Relaxed structures from a DFT study of interstitial F in InGaZnO4 (P2/m)

They can include metastable forms and reference structures, such as a clean host or a free molecule. Learned potentials proposed many of the starting structures, and made any amorphous part.

A periodic cell (FGa24In24O96Zn24, charge -1), relaxed in DD-r2SCAN (24.7% exact exchange):
169
Lattice="-9.4467 3.2725 -8.5453 -1.9887 -9.8174 8.5453 -7.7065 6.545 8.5453" pbc="T T T"
O -11.379 4.909 -5.387
O -8.563 3.293 -5.248
In -10.438 0 -4.308
In -7.582 1.637 -4.291
In -10.444 3.269 -4.256
O -6.624 -0.008 -3.288
O -12.324 3.266 -3.266
O -9.492 -1.634 -3.182
O -9.499 1.63 -3.161
Ga -9.493 -1.624 -1.255
Zn -12.344 -0.027 -1.316
Zn -6.66 0.005 -1.316
Zn -12.401 3.281 -1.29
Zn -6.66 3.266 -1.29
Zn -12.407 6.537 -1.293
Ga -9.499 1.641 -1.231
Ga -3.782 1.621 -1.219
Ga -9.51 4.908 -1.212
Ga -15.176 8.263 -1.226
O -10.399 -3.249 -1.035
O -10.389 0 -1.032
O -4.697 -0.005 -1.025
O -10.412 3.27 -1.026
O -7.675 -1.625 -0.92
O -13.343 1.595 -0.91
O -7.673 1.633 -0.929
O -13.43 4.908 -0.899
O -9.482 -4.877 0.929
O -9.484 -1.627 0.942
O -3.774 -1.636 0.922
O -9.48 1.64 0.926
O -3.766 1.624 0.929
O -15.239 4.912 0.941
O -9.49 4.906 0.931
O -12.463 -3.281 1.032
O -6.767 -3.262 1.038
O -12.445 -0.025 1.044
O -6.761 0.009 1.038
O -1.029 0.003 1.03
O -12.477 3.268 1.023
O -6.758 3.262 1.029
O -12.484 6.554 1.029
O -15.17 8.271 1.015
Ga -7.657 -4.896 1.245
Ga -13.364 -1.646 1.234
Ga -7.658 -1.628 1.245
Ga -1.938 -1.636 1.217
Ga -13.342 1.613 1.241
Ga -13.403 4.91 1.189
Zn -16.202 6.599 1.248
Zn -10.504 -6.501 1.323
Zn -10.502 -3.256 1.305
Zn -4.809 -3.254 1.319
Zn -10.489 0.007 1.323
Zn -4.794 -0.008 1.312
Ga -7.66 1.636 1.264
Zn -10.513 3.267 1.308
O -13.369 4.911 3.135
O -7.638 4.915 3.146
O -7.658 -4.909 3.174
O -13.371 -1.642 3.161
O -7.639 -1.641 3.165
O -1.941 -1.626 3.151
O -13.345 1.634 3.168
O -7.655 1.637 3.201
O -16.259 3.263 3.239
O -16.259 6.562 3.248
O -13.347 8.186 3.182
O -10.552 -3.282 3.282
O -4.832 -3.266 3.291
O -10.545 0.019 3.288
O -4.833 -0.017 3.278
O -10.548 3.255 3.274
O -4.833 3.285 3.276
O -10.55 6.556 3.264
In -3.847 -4.91 4.245
In -15.285 1.639 4.236
In -15.291 4.91 4.216
In -9.583 4.93 4.232
In -6.71 -6.547 4.298
In -9.572 -4.911 4.296
In -12.435 -3.273 4.29
In -6.714 -3.274 4.287
In -9.582 -1.655 4.251
In -15.289 -1.637 4.274
In -3.851 -1.637 4.277
In -12.425 0 4.279
In -6.713 0.002 4.332
In -9.56 1.639 4.342
In -3.839 1.634 4.254
In -12.43 3.277 4.265
In -6.714 3.272 4.325
In -12.436 6.541 4.274
O -14.33 3.281 5.248
O -8.644 3.377 5.244
O -8.604 -6.554 5.281
O -2.87 -6.54 5.261
O -14.318 -3.268 5.279
O -8.602 -3.288 5.282
O -2.87 -3.283 5.258
O -8.643 -0.097 5.252
O -14.322 0.011 5.26
O -5.764 -8.194 5.403
O -11.494 -4.906 5.406
O -5.758 -4.92 5.396
O -5.754 -1.658 5.401
O -11.503 -1.641 5.398
O -11.502 1.643 5.403
O -5.652 1.638 5.363
O -17.202 1.653 5.373
O -11.501 4.914 5.387
F -7.674 1.639 6.622
Zn -2.918 -6.551 7.23
Zn -14.363 0.023 7.232
Zn -14.381 3.291 7.22
Zn -8.636 6.538 7.236
Ga -5.761 -4.94 7.324
Zn -8.64 -3.269 7.254
Ga -5.72 -1.715 7.33
Ga -11.5 -1.636 7.326
Zn -8.627 0.01 7.273
Ga -11.564 1.643 7.326
Ga -5.865 1.638 7.313
Ga -17.201 1.669 7.302
Zn -8.625 3.269 7.268
Ga -11.494 4.905 7.317
O -6.678 -6.564 7.517
O -12.409 -3.276 7.527
O -6.666 -3.317 7.524
O -18.104 0.049 7.516
O -12.419 -0.006 7.524
O -12.432 3.288 7.522
O -3.937 -8.182 7.627
O -9.664 -4.913 7.631
O -3.929 -4.92 7.626
O -15.348 -1.602 7.637
O -9.669 -1.642 7.632
O -6.569 -0.148 7.638
O -15.377 1.652 7.619
O -6.573 3.425 7.639
O -9.666 4.919 7.629
O -9.803 1.644 7.721
O -5.745 -4.943 9.468
O -5.711 -1.723 9.548
O -11.485 -1.637 9.467
O -8.738 -3.276 9.564
O -14.459 0.024 9.596
O -8.748 0 9.565
O -11.548 1.642 9.562
O -8.748 3.279 9.573
Ga -9.687 1.64 9.73
Ga -3.922 -8.185 9.771
Ga -9.643 -4.91 9.774
Zn -12.507 -3.273 9.832
Ga -15.345 -1.614 9.796
Ga -9.645 -1.633 9.754
Zn -6.753 -0.051 9.788
Zn -6.78 -6.561 9.859
Zn -6.772 -3.313 9.854
Zn -12.505 -0.009 9.867
O -9.648 -1.639 11.687
O -9.644 1.637 11.682
O -6.818 -3.283 11.823
O -12.538 -0.015 11.841
In -8.703 -3.267 12.811
In -11.558 -1.634 12.822
In -8.697 0.004 12.779
O -10.588 -3.257 13.81
O -7.749 -4.884 13.936

A periodic cell (FGa24In24O96Zn24, net moment 1 μB), relaxed in r2SCAN:
169
Lattice="-9.5138 3.2959 -8.5977 -2.0024 -9.8877 8.5977 -7.7605 6.5918 8.5977" pbc="T T T"
O -11.481 4.944 -5.406
O -8.629 3.324 -5.284
In -10.494 0.011 -4.293
In -7.631 1.658 -4.325
In -10.525 3.302 -4.279
O -6.669 -0.003 -3.307
O -12.426 3.286 -3.272
O -9.542 -1.642 -3.182
O -9.561 1.656 -3.17
Zn -12.42 -0.043 -1.322
Zn -6.708 0.011 -1.328
Zn -12.489 3.306 -1.291
Zn -6.704 3.282 -1.302
Zn -12.499 6.587 -1.286
Ga -15.264 8.352 -1.254
Ga -9.559 -1.634 -1.238
Ga -3.809 1.631 -1.226
Ga -9.567 1.659 -1.228
Ga -9.581 4.948 -1.21
O -10.482 -3.269 -1.048
O -10.465 0.004 -1.034
O -4.739 -0.005 -1.039
O -10.495 3.297 -1.02
O -7.722 -1.627 -0.916
O -13.413 1.592 -0.908
O -7.723 1.644 -0.918
O -13.533 4.943 -0.915
O -9.554 -4.904 0.931
O -9.553 -1.647 0.934
O -3.805 -1.644 0.92
O -3.799 1.631 0.929
O -9.553 1.651 0.93
O -15.367 4.946 0.91
O -9.561 4.951 0.926
O -12.542 -3.313 1.037
O -6.798 0.005 1.049
O -1.033 0.006 1.038
O -12.564 3.297 1.024
O -6.796 3.287 1.04
O -12.569 6.608 1.014
O -15.273 8.341 1.021
O -6.809 -3.283 1.059
O -12.524 -0.039 1.062
Ga -13.46 -1.671 1.227
Ga -1.953 -1.638 1.235
Ga -13.432 1.617 1.217
Ga -13.503 4.952 1.171
Zn -10.578 -6.54 1.332
Ga -7.714 -4.925 1.251
Zn -10.578 -3.278 1.336
Zn -4.841 -3.267 1.297
Ga -7.711 -1.638 1.253
Zn -10.558 0 1.316
Zn -4.829 -0.001 1.328
Ga -7.71 1.646 1.252
Zn -10.585 3.299 1.293
Zn -16.293 6.668 1.257
O -13.478 4.966 3.127
O -7.719 -4.944 3.193
O -13.476 -1.673 3.172
O -7.709 -1.646 3.193
O -1.953 -1.646 3.172
O -13.442 1.647 3.156
O -7.71 1.646 3.202
O -16.376 3.293 3.248
O -7.709 4.942 3.172
O -13.433 8.247 3.195
O -10.629 -3.292 3.316
O -4.849 -3.311 3.275
O -10.598 0.005 3.296
O -4.869 -0.004 3.309
O -10.604 3.292 3.274
O -4.874 3.284 3.309
O -16.375 6.614 3.26
O -10.62 6.594 3.282
In -12.522 -0.016 4.235
In -15.391 1.65 4.245
In -12.528 3.319 4.215
In -15.401 4.952 4.243
In -6.753 -6.592 4.314
In -9.643 -4.941 4.329
In -3.867 -4.95 4.288
In -12.532 -3.301 4.329
In -6.757 -3.309 4.292
In -9.646 -1.657 4.315
In -3.874 -1.657 4.29
In -15.4 -1.65 4.293
In -6.765 -0.012 4.346
In -3.899 1.644 4.335
In -9.618 1.651 4.313
In -6.769 3.303 4.339
In -9.645 4.953 4.287
In -12.52 6.592 4.302
O -8.662 -6.598 5.316
O -2.892 -6.593 5.303
O -14.436 -3.292 5.329
O -8.654 -3.302 5.327
O -2.89 -3.309 5.297
O -14.411 0.017 5.279
O -8.69 -0.043 5.333
O -14.417 3.303 5.265
O -8.695 3.344 5.325
O -5.795 -8.249 5.429
O -5.79 -4.96 5.424
O -11.578 -4.937 5.449
O -5.779 -1.702 5.412
O -11.593 -1.627 5.439
O -5.823 1.647 5.45
O -17.311 1.658 5.412
O -11.596 1.659 5.358
O -11.589 4.926 5.419
F -7.94 1.644 7.186
Ga -11.781 1.662 7.2
Zn -14.519 3.33 7.238
Zn -2.939 -6.601 7.286
Zn -8.695 -3.33 7.304
Zn -8.609 -0.166 7.335
Zn -14.491 0.032 7.254
Zn -8.63 3.447 7.336
Zn -8.694 6.619 7.285
Ga -5.803 -4.993 7.368
Ga -5.73 -1.767 7.351
Ga -11.599 -1.642 7.374
Ga -5.935 1.65 7.399
Ga -17.327 1.69 7.359
Ga -11.594 4.941 7.361
O -6.732 -6.62 7.56
O -6.713 -3.357 7.574
O -12.507 -3.293 7.575
O -6.579 -0.189 7.632
O -12.543 0.012 7.598
O -18.238 0.058 7.568
O -12.566 3.309 7.594
O -6.596 3.484 7.645
O -3.967 -8.233 7.678
O -9.73 -4.963 7.682
O -3.955 -4.958 7.679
O -9.749 -1.692 7.678
O -15.445 -1.599 7.686
O -15.484 1.675 7.669
O -9.749 4.991 7.674
O -10.121 1.688 7.927
O -5.792 -4.996 9.526
O -11.569 -1.642 9.512
O -8.796 -3.304 9.624
O -5.752 -1.744 9.59
O -8.782 -0.01 9.577
O -8.779 3.319 9.598
O -14.549 0.038 9.657
O -11.549 1.659 9.7
Ga -3.956 -8.243 9.848
Ga -9.713 -4.952 9.832
Ga -9.714 -1.653 9.821
Zn -6.777 -0.072 9.847
Zn -6.828 -6.62 9.93
Zn -12.598 -3.295 9.896
Zn -6.816 -3.347 9.901
Ga -15.447 -1.613 9.851
Zn -12.588 -0.011 9.903
Ga -9.652 1.654 9.875
O -9.713 -1.637 11.755
O -9.665 1.648 11.784
O -6.864 -3.307 11.877
O -12.61 -0.003 11.883
In -8.762 -3.286 12.877
In -11.638 -1.648 12.895
In -8.742 -0.002 12.903
O -10.658 -3.287 13.902
O -7.799 -4.903 14.006

A periodic cell (FGa24In24O96Zn24, charge -1), relaxed in r2SCAN:
169
Lattice="-9.5138 3.2959 -8.5977 -2.0024 -9.8877 8.5977 -7.7605 6.5918 8.5977" pbc="T T T"
O -11.459 4.944 -5.423
O -8.623 3.316 -5.286
In -10.511 0 -4.333
In -7.635 1.649 -4.317
In -10.517 3.293 -4.28
O -6.672 -0.008 -3.301
O -12.411 3.29 -3.279
O -9.558 -1.646 -3.198
O -9.565 1.641 -3.177
Ga -9.561 -1.636 -1.257
Zn -12.432 -0.026 -1.32
Zn -6.708 0.005 -1.321
Zn -12.488 3.305 -1.295
Zn -6.707 3.289 -1.295
Zn -12.494 6.583 -1.299
Ga -3.81 1.633 -1.222
Ga -9.567 1.652 -1.234
Ga -9.578 4.943 -1.215
Ga -15.284 8.323 -1.228
O -10.478 -3.272 -1.036
O -10.468 0 -1.034
O -4.736 -0.005 -1.026
O -10.491 3.293 -1.027
O -7.726 -1.636 -0.923
O -13.434 1.607 -0.914
O -7.724 1.644 -0.93
O -13.522 4.944 -0.903
O -9.551 -4.912 0.931
O -9.554 -1.639 0.943
O -3.803 -1.648 0.924
O -3.795 1.635 0.932
O -9.55 1.651 0.929
O -15.351 4.947 0.941
O -9.56 4.94 0.934
O -12.545 -3.304 1.033
O -6.81 -3.286 1.039
O -12.527 -0.026 1.045
O -6.803 0.009 1.04
O -1.03 0.002 1.031
O -12.56 3.292 1.023
O -6.8 3.285 1.03
O -12.568 6.601 1.03
O -15.278 8.333 1.018
Ga -7.71 -4.931 1.249
Ga -13.457 -1.658 1.238
Ga -7.711 -1.64 1.248
Ga -1.95 -1.649 1.221
Ga -13.435 1.624 1.245
Ga -13.498 4.945 1.194
Zn -10.577 -6.546 1.329
Zn -10.575 -3.279 1.31
Zn -4.843 -3.277 1.325
Zn -10.563 0.006 1.328
Zn -4.827 -0.009 1.318
Ga -7.713 1.647 1.266
Zn -10.587 3.29 1.313
Zn -16.315 6.649 1.253
O -7.712 -4.945 3.191
O -13.466 -1.653 3.178
O -7.694 -1.653 3.181
O -1.955 -1.638 3.168
O -13.439 1.646 3.185
O -7.71 1.649 3.217
O -13.465 4.946 3.151
O -7.692 4.951 3.162
O -13.441 8.244 3.199
O -10.626 -3.307 3.295
O -4.866 -3.29 3.305
O -10.619 0.019 3.301
O -4.866 -0.017 3.291
O -16.374 3.287 3.25
O -10.623 3.278 3.287
O -4.867 3.308 3.289
O -16.373 6.609 3.259
O -10.625 6.605 3.277
In -15.4 4.945 4.242
In -6.757 -6.593 4.325
In -9.639 -4.947 4.323
In -3.874 -4.945 4.273
In -12.523 -3.296 4.317
In -6.761 -3.297 4.314
In -9.649 -1.668 4.276
In -15.397 -1.649 4.301
In -3.878 -1.649 4.305
In -12.512 0.001 4.307
In -3.865 1.646 4.279
In -15.393 1.65 4.261
In -12.517 3.301 4.292
In -9.651 4.966 4.255
In -12.523 6.588 4.301
In -6.76 0.002 4.357
In -9.628 1.651 4.369
In -6.761 3.295 4.35
O -8.665 -6.602 5.321
O -2.89 -6.587 5.3
O -14.419 -3.291 5.318
O -8.663 -3.311 5.322
O -2.89 -3.306 5.297
O -8.705 -0.1 5.291
O -14.424 0.011 5.299
O -14.432 3.304 5.286
O -8.706 3.403 5.282
O -5.804 -8.253 5.44
O -5.797 -4.955 5.433
O -11.574 -4.941 5.443
O -11.583 -1.653 5.434
O -5.794 -1.669 5.438
O -5.689 1.649 5.399
O -17.321 1.665 5.409
O -11.583 1.655 5.44
O -11.581 4.95 5.423
F -7.729 1.651 6.661
Zn -2.939 -6.597 7.278
Zn -8.701 -3.292 7.301
Zn -14.465 0.023 7.279
Zn -8.689 0.007 7.32
Zn -14.484 3.314 7.267
Zn -8.687 3.296 7.314
Zn -8.698 6.586 7.283
Ga -5.802 -4.975 7.373
Ga -5.761 -1.728 7.381
Ga -11.582 -1.648 7.374
Ga -17.323 1.681 7.351
Ga -11.646 1.655 7.377
Ga -5.907 1.65 7.362
Ga -11.576 4.94 7.366
O -6.73 -6.611 7.569
O -12.501 -3.3 7.579
O -6.719 -3.341 7.575
O -18.237 0.05 7.566
O -12.512 -0.007 7.575
O -12.525 3.313 7.572
O -3.961 -8.24 7.676
O -3.954 -4.955 7.676
O -9.728 -4.948 7.681
O -9.734 -1.654 7.681
O -15.453 -1.614 7.686
O -6.622 -0.151 7.691
O -15.482 1.664 7.669
O -6.626 3.452 7.691
O -9.731 4.955 7.678
O -9.869 1.657 7.767
O -5.788 -4.979 9.524
O -11.568 -1.648 9.522
O -8.793 -3.298 9.616
O -5.752 -1.738 9.603
O -8.805 0.001 9.618
O -11.634 1.654 9.616
O -8.804 3.302 9.627
O -14.555 0.024 9.651
Ga -3.947 -8.244 9.827
Ga -9.709 -4.945 9.83
Ga -9.712 -1.644 9.811
Zn -6.798 -0.054 9.845
Ga -9.755 1.652 9.787
Zn -6.826 -6.608 9.917
Zn -12.595 -3.296 9.889
Zn -6.819 -3.338 9.912
Ga -15.452 -1.625 9.853
Zn -12.592 -0.01 9.925
O -9.716 -1.65 11.756
O -9.713 1.648 11.75
O -6.866 -3.307 11.889
O -12.626 -0.015 11.907
In -8.763 -3.291 12.89
In -11.638 -1.645 12.902
In -8.757 0.004 12.858
O -10.663 -3.281 13.901
O -7.803 -4.92 14.025
